Relaxed structures: amorphous Ti59W22Bi19 oxide

A learned potential made each cell by melting and quenching, and DFT then relaxed it at 0 K.

A cell of the glass, with its volume free (Bi6O68Ti19W7), relaxed in r2SCAN+rVV10:
100
Lattice="10.9657 0 0 0 10.9657 0 0 0 10.9657" pbc="T T T"
W 6.068 7.384 0.083
O 10.282 9.16 0.223
O 2.615 2.346 0.491
O 5.789 5.881 0.942
O 0.072 2.47 1.202
O 6.759 8.611 1.209
O 8.111 2.932 1.34
O 1.903 4.775 1.274
Ti 3.73 5.21 1.407
O 1.954 8.848 1.362
O 8.206 0.14 1.534
O 3.217 0.3 1.633
W 1.356 1.284 1.602
O 5.807 1.469 1.558
O 10.959 6.928 1.583
Bi 10.78 4.79 2.119
O 3.418 6.838 2.118
Ti 0.098 8.683 2.061
Ti 4.169 1.82 2.152
O 4.401 3.763 2.327
W 7.55 1.648 2.422
O 0.491 10.873 2.497
Ti 7.599 9.643 2.593
O 9.334 8.888 2.895
O 2.13 2.154 3.032
Ti 2.88 8.402 3.043
O 4.708 9.076 3.289
O 8.918 1.738 3.64
O 6.584 3.022 3.637
O 6.812 10.899 3.568
O 5.619 5.902 3.732
O 0.922 8.517 3.685
O 4.448 1.331 3.916
O 7.227 8.107 4.028
O 0.75 4.177 4.059
O 2.711 10.212 4.093
W 5.287 4.218 4.187
O 9.759 6.004 4.372
Ti 0.79 10.471 4.537
O 3.459 4.1 4.6
O 3.358 7.459 4.605
Ti 5.444 7.826 4.603
Ti 4.419 10.611 4.611
O 0.702 1.33 4.929
Ti 2.012 2.945 4.879
O 9.941 10.478 4.906
Bi 9.149 8.068 5.006
Ti 9.712 1.395 5.315
O 9.558 3.401 5.552
W 10.631 4.905 5.625
O 5.639 9.417 5.647
O 1.163 6.143 5.813
O 5.73 4.293 5.889
Ti 2.847 6.637 6.197
O 5.107 6.867 6.184
O 1.054 9.637 6.183
O 8.213 1.018 6.309
O 2.826 2.086 6.328
O 0.974 3.617 6.452
O 3.689 10.548 6.491
O 5.549 1.192 6.776
Bi 7.016 2.814 7.086
O 3.376 5.058 7.118
O 9.9 5.616 7.099
O 7.763 7.121 7.096
O 10.424 1.367 7.263
O 2.73 7.89 7.44
Ti 2.271 9.713 7.406
Ti 5.652 10.26 7.471
Ti 1.077 2.144 7.696
Ti 6.03 7.099 7.733
Ti 3.884 1.478 7.768
O 7.365 10.265 8.017
Ti 8.823 0.404 8.06
O 1.929 0.531 8.15
O 5.298 8.623 8.222
O 5.064 3.073 8.335
O 10.011 9.769 8.291
Ti 8.787 6.304 8.522
W 3.905 4.496 8.744
O 7.919 1.843 8.84
O 2.783 2.818 8.824
O 5.26 5.755 8.798
O 4.487 0.082 8.863
O 8.289 4.667 9.008
O 0.387 2.793 9.307
O 2.054 5.117 9.267
O 1.511 9.245 9.303
O 10.122 7.097 9.36
O 7.23 7.19 9.657
W 10.858 10.162 9.85
O 9.804 0.678 9.911
Bi 9.248 3.057 10.191
Bi 0.926 6.734 10.415
Ti 1.656 3.661 10.459
O 3.917 4.52 10.647
O 4.45 7.965 10.653
Bi 3.196 10.005 10.747
O 10.92 4.773 10.78
O 1.214 0.214 10.902

A cell of the glass, with its volume free (Bi6O68Ti19W7), relaxed in r2SCAN+rVV10:
100
Lattice="10.9962 0 0 0 10.9962 0 0 0 10.9962" pbc="T T T"
Ti 10.182 6.72 0.059
O 0.202 8.535 0.082
O 9.656 2.148 0.456
O 8.258 7.427 0.547
O 0.35 0.268 0.723
O 4.097 0.371 0.831
O 6.417 9.675 0.903
O 0.352 5.847 1.098
O 5.91 3.174 1.16
O 2.885 9.338 1.335
Ti 9.599 0.436 1.352
Ti 1.001 9.578 1.377
O 1.147 2.905 1.458
O 7.835 4.997 1.662
O 5.994 7 1.673
W 7.724 6.683 2.213
O 8 0.167 2.302
Ti 3.729 0.136 2.613
O 9.549 7.188 2.624
O 10.389 9.878 2.6
O 1.276 8.15 2.689
O 1.78 0.137 2.755
O 3.396 2.096 2.847
Ti 0.75 5.206 2.806
O 2.678 5.532 2.765
O 10.316 1.51 2.921
Ti 5.908 2.768 2.897
O 10.084 4.324 2.879
Bi 3.371 7.624 3.029
O 5.553 0.913 3.058
Ti 1.624 2.055 3.089
O 4.857 9.615 3.107
O 7.374 8.52 3.168
W 6.677 10.176 3.175
O 7.617 2.752 3.591
O 5.087 4.179 3.631
Ti 9.418 2.969 3.722
Ti 10.754 7.933 3.821
O 1.499 3.733 3.934
O 7.594 6.044 4.112
Ti 10.922 10.947 4.149
Ti 3.36 4.355 4.166
O 0.426 6.329 4.251
O 1.008 1.346 4.827
O 3.198 10.662 4.824
O 0.643 9.421 4.943
O 7.014 10.492 4.888
O 2.823 7.993 5.227
O 9.332 8.118 5.22
O 9.721 0.4 5.386
O 3.621 2.734 5.413
O 3.5 5.579 5.399
O 9.933 3.174 5.477
W 8.054 6.941 5.644
W 2.381 9.692 6.034
Bi 7.696 1.34 6.253
Ti 10.897 1.869 6.311
O 6.649 7.746 6.312
O 6.257 3.254 6.455
O 5.509 0.841 6.712
W 4.652 2.55 6.829
Ti 2.649 6.603 6.758
O 8.725 5.866 6.87
O 1.318 10.954 7.055
O 1.417 5.487 7.214
O 3.646 9.639 7.289
O 1.566 8.165 7.434
O 1.148 2.531 7.484
O 9.535 1.638 7.625
Bi 5.837 9.747 7.614
O 4.108 4.045 7.822
O 4.001 6.591 8.064
O 7.724 10.993 8.093
O 3.634 1.561 8.174
Bi 10.544 5.026 8.223
Ti 1.862 1.144 8.42
O 10.294 9.527 8.426
Ti 9.495 0.087 8.823
Ti 0.75 8.632 9.02
W 4.774 5.275 9.16
O 0.085 6.862 9.299
O 0.075 1.004 9.386
O 5.999 3.783 9.363
O 6.984 8.898 9.528
O 5.098 10.69 9.571
O 2.145 9.837 9.667
O 6.191 6.265 9.837
O 0.387 3.763 9.94
O 9.27 5.394 10.197
O 2.204 1.729 10.268
O 6.804 1.435 10.512
Bi 4.708 2.088 10.498
O 3.695 4.978 10.463
O 4.491 8.194 10.528
Ti 6.952 10.595 10.46
Ti 3.715 9.8 10.622
O 8.887 10.759 10.617
Bi 7.734 3.655 10.821
W 0.517 2.272 10.853
Ti 6.285 7.834 10.86

A cell of the glass, with its volume free (Bi6O68Ti19W7), relaxed in r2SCAN+rVV10:
100
Lattice="11.0109 0 0 0 11.0109 0 0 0 11.0109" pbc="T T T"
Bi 8.683 0.143 0.118
O 8.051 2.439 0.074
O 4.687 4.999 0.109
O 3.185 0.525 0.184
Ti 8.307 6.219 0.2
W 0.852 8.484 0.429
O 4.768 9.212 0.382
O 9.473 4.739 0.564
O 10.442 9.509 0.682
O 0.436 2.618 1.037
O 5.12 2.116 1.098
O 2.353 8.681 1.449
O 6.814 10.712 1.35
Ti 8.31 3.586 1.508
O 7.142 5.053 1.521
O 8.848 7.365 1.463
Ti 5.271 5.274 1.789
O 2.278 4.976 1.958
O 0.394 7.232 1.989
O 9.374 0.979 2.06
Ti 5.582 9.794 2.055
O 4.589 6.834 2.163
Ti 0.077 1.723 2.494
O 1.266 0.277 2.557
O 7.066 2.44 2.73
O 4.623 0.083 2.949
Bi 2.474 7.024 2.946
O 9.392 3.358 3.042
O 4.699 3.966 2.986
Ti 9.874 7.294 3.022
Ti 5.215 1.949 3.054
O 3.295 2.014 3.284
Ti 2.707 3.88 3.313
O 6.418 8.924 3.446
O 1.082 2.969 3.629
Ti 2.651 0.268 3.655
Ti 8.441 1.523 3.72
O 9.111 5.851 3.658
O 9.262 8.848 4.044
O 7.54 0.07 4.197
O 3.027 9.322 4.222
O 10.301 1.343 4.401
O 0.246 7.067 4.622
Ti 9.07 4.352 4.728
O 2.674 5.113 4.67
O 4.777 7.218 4.753
W 7.676 9.234 4.815
O 5.469 1.935 4.896
O 7.11 4.913 5.039
O 1.763 0.687 5.195
O 8.156 2.713 5.23
Ti 0.562 2.275 5.382
O 10.729 4.183 5.416
O 7.226 7.608 5.542
W 3.857 8.522 5.665
Ti 6.347 3.219 5.77
Ti 6.065 6.165 5.831
O 4.849 4.56 5.915
O 5.21 9.529 6.131
Bi 0.292 9.679 6.126
Ti 10.952 6.225 6.163
O 2.339 3.082 6.317
O 8.042 9.986 6.42
W 3.04 4.676 6.588
O 9.185 5.81 6.581
O 2.357 9.159 6.75
O 3.583 6.94 6.776
O 10.775 1.949 6.98
O 1.46 5.54 7.127
O 0.137 7.766 7.229
O 6.544 2.652 7.423
O 6.495 5.888 7.608
Bi 6.392 0.147 7.684
O 10.96 10.61 7.921
Ti 8.305 5.528 8.24
O 3.766 4.584 8.254
O 8.812 3.763 8.431
Bi 2.127 7.591 8.399
W 0.381 1.354 8.639
O 2.152 0.859 8.658
O 4.003 9.155 8.877
O 7.781 1.01 9.045
O 6.653 9.373 9.028
O 0.636 3.116 9.101
Ti 7.481 2.837 9.245
O 4.71 0.665 9.272
O 4.63 6.847 9.349
Ti 5.277 5.053 9.439
O 9.006 6.584 9.514
O 5.503 3.039 9.624
Ti 3.101 10.597 9.637
O 7.11 4.89 9.81
W 5.495 8.362 9.971
O 1.636 9.419 9.982
O 10.505 0.959 10.117
O 0.756 7.002 10.418
W 4.217 2.022 10.596
O 2.875 3.151 10.609
Bi 0.834 4.326 10.917
O 6.694 7.361 10.879

A cell of the glass, with its volume free (Bi6O68Ti19W7), relaxed in r2SCAN+rVV10:
100
Lattice="10.8468 0 0 0 10.8468 0 0 0 10.8468" pbc="T T T"
O 5.246 7.94 0.026
O 7.333 4.303 0.065
O 2.885 6.468 0.132
O 1.888 0.164 0.197
O 7.414 0.824 0.402
O 8.023 8.941 0.593
O 4.316 10.309 0.776
O 4.285 3.382 0.937
Ti 4.202 5.104 0.884
Bi 10.83 3.392 1.008
Ti 6.956 7.514 1.081
O 1.641 8.671 1.192
Bi 5.399 1.515 1.25
W 8.699 0.122 1.432
O 0.563 5.495 1.571
O 5.732 5.74 1.727
O 10.265 9.709 1.747
Ti 7.462 4.56 1.831
O 8.192 6.372 1.769
Ti 1.824 6.757 1.77
O 9.633 1.518 1.939
Ti 2.978 9.871 1.958
O 9.246 4.086 2.251
O 1.449 2.486 2.424
O 6.809 2.864 2.489
O 3.193 5.694 2.476
O 6.366 8.228 2.677
O 3.679 0.854 2.846
O 3.542 8.448 2.814
O 7.875 10.455 2.987
O 1.51 10.553 3.186
Ti 0.087 9.071 3.345
O 0.858 7.429 3.353
Bi 9.841 5.857 3.561
W 2.143 1.46 3.695
Bi 4.746 6.876 3.675
O 9.148 8.238 3.683
O 7.359 4.766 3.958
Ti 7.503 8.827 4.056
Ti 7.31 2.783 4.302
O 0.309 4.27 4.401
O 8.75 1.786 4.537
O 5.974 1.443 4.563
O 2.855 2.837 4.811
O 5.482 9.584 4.765
O 10.639 9.906 4.949
O 0.721 1.552 4.989
O 6.835 7.307 5.203
O 3.217 0.255 5.349
Ti 9.303 0.224 5.38
O 3.192 7.083 5.375
O 5.087 4.81 5.477
W 5.013 0.249 5.563
O 7.967 9.858 5.638
Ti 0.829 3.328 5.711
Ti 7.007 5.382 5.757
O 8.881 5.717 5.844
O 0.363 6.686 6.147
O 7.406 3.473 6.167
Ti 3.906 3.737 6.218
O 2.179 4.734 6.366
O 4.793 2.108 6.686
O 9.972 3.4 6.722
W 2.076 6.886 6.708
O 9.898 0.64 7.013
Bi 1.39 10.718 7.047
O 1.957 8.576 7.227
O 5.567 10.668 7.248
Bi 6.892 8.285 7.256
Ti 9.842 5.955 7.364
O 6.664 5.943 7.528
O 1.4 2.707 7.711
O 7.602 1.317 7.844
W 8.541 3.042 7.801
O 9.098 7.443 7.998
O 3.809 3.923 8.103
O 4.861 7.839 8.128
Ti 5.752 1.697 8.239
O 2.977 0.437 8.317
O 0.461 5.263 8.382
O 2.789 6.262 8.362
W 2.006 4.187 8.548
O 8.664 4.734 8.53
O 6.591 3.348 8.615
Ti 9.366 0.289 8.815
O 8.22 9.692 8.842
O 0.243 10.247 8.871
O 9.488 2.228 9.161
Ti 6.736 5.168 9.351
W 4.033 7.431 9.67
O 2.986 8.923 9.723
O 4.937 1.231 9.803
Ti 8.817 8.195 9.816
O 5.012 5.569 9.926
O 7.497 6.862 10.012
Ti 3.355 10.802 9.971
O 1.967 3.833 10.265
O 10.517 8.056 10.357
O 9.798 0.015 10.647
Ti 0.468 9.676 10.811

A cell of the glass, with its volume free (Bi6O66Ti18W7), relaxed in r2SCAN+rVV10:
97
Lattice="11.0291 0 0 0 11.0291 0 0 0 11.0291" pbc="T T T"
Bi 6.801 0.566 0.285
O 4.933 1.575 0.514
O 1.315 7.868 0.85
O 10.057 10.265 0.901
O 8.688 4.252 1.297
W 6.246 7.752 1.511
Ti 3.356 1.921 1.591
O 10.795 2.562 1.644
O 8.062 8.55 1.618
O 0.429 5.271 1.712
Bi 6.482 3.916 1.92
O 7.367 1.824 2.01
O 7.18 6.172 2.042
O 4.698 6.978 1.966
O 5.706 9.46 2.084
O 3.423 0.182 2.178
W 10.178 4.194 2.262
Bi 2.483 6.317 2.323
Ti 9.324 9.562 2.492
O 4.497 2.853 2.65
O 2.563 8.55 2.848
O 2.062 2.539 2.927
O 1.02 11.019 2.93
O 9.572 0.557 3.074
Ti 0.057 1.547 3.265
O 10.421 8.516 3.377
W 2.573 10.17 3.474
O 9.447 5.708 3.554
Ti 7.761 0.961 3.678
O 7.864 10.067 3.729
O 10.303 3.316 3.934
O 3.771 4.98 3.896
Ti 7.648 6.122 3.888
O 6.517 7.73 3.931
O 5.924 0.593 3.988
O 7.038 4.458 4.022
Ti 6.08 9.489 3.996
Ti 3.355 3.121 4.157
O 1.675 6.379 4.339
O 4.2 9.937 4.443
O 2.99 1.134 4.902
Bi 10.804 7.079 4.918
O 8.157 1.83 5.13
O 0.333 1.356 5.184
O 1.753 9.922 5.197
O 4.87 2.61 5.255
Ti 4.794 0.606 5.471
Ti 3.487 5.718 5.609
O 2.434 3.882 5.686
O 8.11 6.523 5.829
O 3.738 7.544 5.8
Bi 8.951 3.621 5.923
O 6.092 10.003 5.908
Ti 1.589 0.711 6.182
O 5.005 5.052 6.36
O 9.498 8.994 6.494
O 11.022 4.824 6.643
Ti 2.745 8.795 6.595
O 1.01 8.057 6.792
Ti 5.41 3.292 6.896
O 3.436 10.606 7.004
O 5.547 1.152 7.107
W 1.488 4.205 7.329
O 7.159 3.304 7.383
O 2.538 5.672 7.421
O 1.745 2.194 7.479
W 8.085 7.188 7.541
O 0.69 10.583 7.477
Ti 6.539 10.563 7.559
O 8.038 0.456 7.809
O 9.644 2.688 7.808
W 10.711 9.093 7.785
O 7.123 8.647 7.873
O 9.724 7.236 8.257
O 4.317 3.487 8.379
O 3.196 8.58 8.415
O 7.264 5.948 8.482
Ti 8.187 2.075 8.587
Ti 3.771 10.413 8.924
O 1.235 3.938 9.125
O 9.768 9.935 9.152
O 5.532 10.343 9.164
O 3.452 1.164 9.264
O 0.709 8.295 9.31
Bi 5.023 6.136 9.364
Ti 1.89 2.164 9.507
O 6.509 2.153 9.766
Ti 4.762 2.818 10.061
O 0.769 0.973 10.159
O 8.827 1.338 10.303
O 3.178 6.674 10.431
W 2.144 8.172 10.369
Ti 10.186 0.141 10.451
O 2.979 9.779 10.608
O 5.235 4.483 10.727
O 6.077 7.558 10.746
O 2.868 2.85 11.01

A cell of the glass, with its volume free (Bi6O68Ti19W7), relaxed in r2SCAN+rVV10:
100
Lattice="10.8974 0 0 0 10.8974 0 0 0 10.8974" pbc="T T T"
O 8.625 6.466 0.158
O 2.48 2.42 0.549
Ti 3.561 8.099 0.464
O 10.776 3.698 0.638
O 1.905 8.661 0.685
Bi 10.723 7.826 0.799
O 9.471 1.155 0.884
O 6.675 2.58 0.866
O 3.833 6.311 1.013
O 6.422 10.002 0.989
Bi 1.975 0.245 1.226
O 4.162 0.503 1.785
Bi 4.465 2.897 1.796
O 0.706 5.995 1.773
Ti 10.147 2.577 1.907
O 10.794 9.788 1.934
O 6.468 6.809 2.246
O 4.421 8.541 2.203
Bi 8.41 10.467 2.174
Ti 5.311 10.211 2.513
O 9.122 7.588 2.677
O 0.558 1.419 2.78
O 8.66 3.019 2.791
Ti 4.666 6.629 2.841
O 2.546 3.863 2.886
O 5.168 4.811 2.889
O 6.763 0.717 3.074
W 1.355 5.148 3.197
O 2.204 10.27 3.337
O 10.89 3.76 3.537
O 6.927 9.03 3.476
O 2.707 6.476 3.576
W 7.626 7.361 3.556
Ti 0.368 9.983 3.715
O 5.077 2.663 4.085
O 7.714 5.358 4.193
O 9.441 10.512 4.171
O 0.472 8.325 4.28
O 4.93 10.639 4.403
Ti 8.939 3.623 4.532
Ti 0.85 2.047 4.581
Ti 5.923 4.43 4.566
O 5.225 6.717 4.624
O 2.737 1.485 4.681
Ti 6.345 1.263 4.816
O 0.679 5.76 4.806
Ti 3.246 10.481 5.008
O 7.273 3.023 5.061
Ti 1.818 7.397 5.134
O 3.046 8.667 5.234
O 9.891 2.139 5.288
O 0.645 0.306 5.37
O 8.108 7.558 5.394
O 4.319 4.465 5.592
Ti 3.684 2.754 5.69
O 1.596 3.349 5.746
Ti 9.45 0.285 5.94
O 7.681 0.521 5.871
O 9.464 4.733 6.079
O 5.158 1.605 6.274
Ti 8.083 5.996 6.311
O 6.395 5.386 6.437
O 2.733 6.217 6.406
Ti 4.548 6.306 6.487
O 0.623 7.52 6.787
O 3.465 10.573 6.915
Bi 0.746 4.913 6.992
O 9.924 9.639 7.035
O 4.671 7.93 7.423
O 3.314 2.473 7.493
Ti 4.591 1.063 8.031
O 9.709 1.073 7.955
Bi 1.553 1.209 8.005
O 8.369 6.582 8.057
W 0.155 8.637 8.116
O 4.395 5.332 8.227
Ti 3.852 9.179 8.404
O 5.511 10.326 8.379
O 1.775 9.347 8.451
O 0.962 3.284 8.569
O 5.904 2.066 8.981
O 3.262 0.633 9.26
O 10.724 7.385 9.343
O 7.235 4.746 9.439
O 3.296 7.33 9.597
O 7.45 8.512 9.626
W 9.574 0.762 9.717
W 7.527 6.645 9.72
O 10.206 9.941 9.658
O 8.605 2.595 9.774
O 7.807 0.193 9.918
W 4.022 5.555 9.953
Ti 6.396 9.906 10.032
O 0.469 1.382 10.105
W 6.896 3.078 10.08
O 2.362 4.834 10.165
O 5.769 6.616 10.222
O 4.503 9.323 10.279
Ti 1.265 3.29 10.436
O 4.976 4.089 10.6
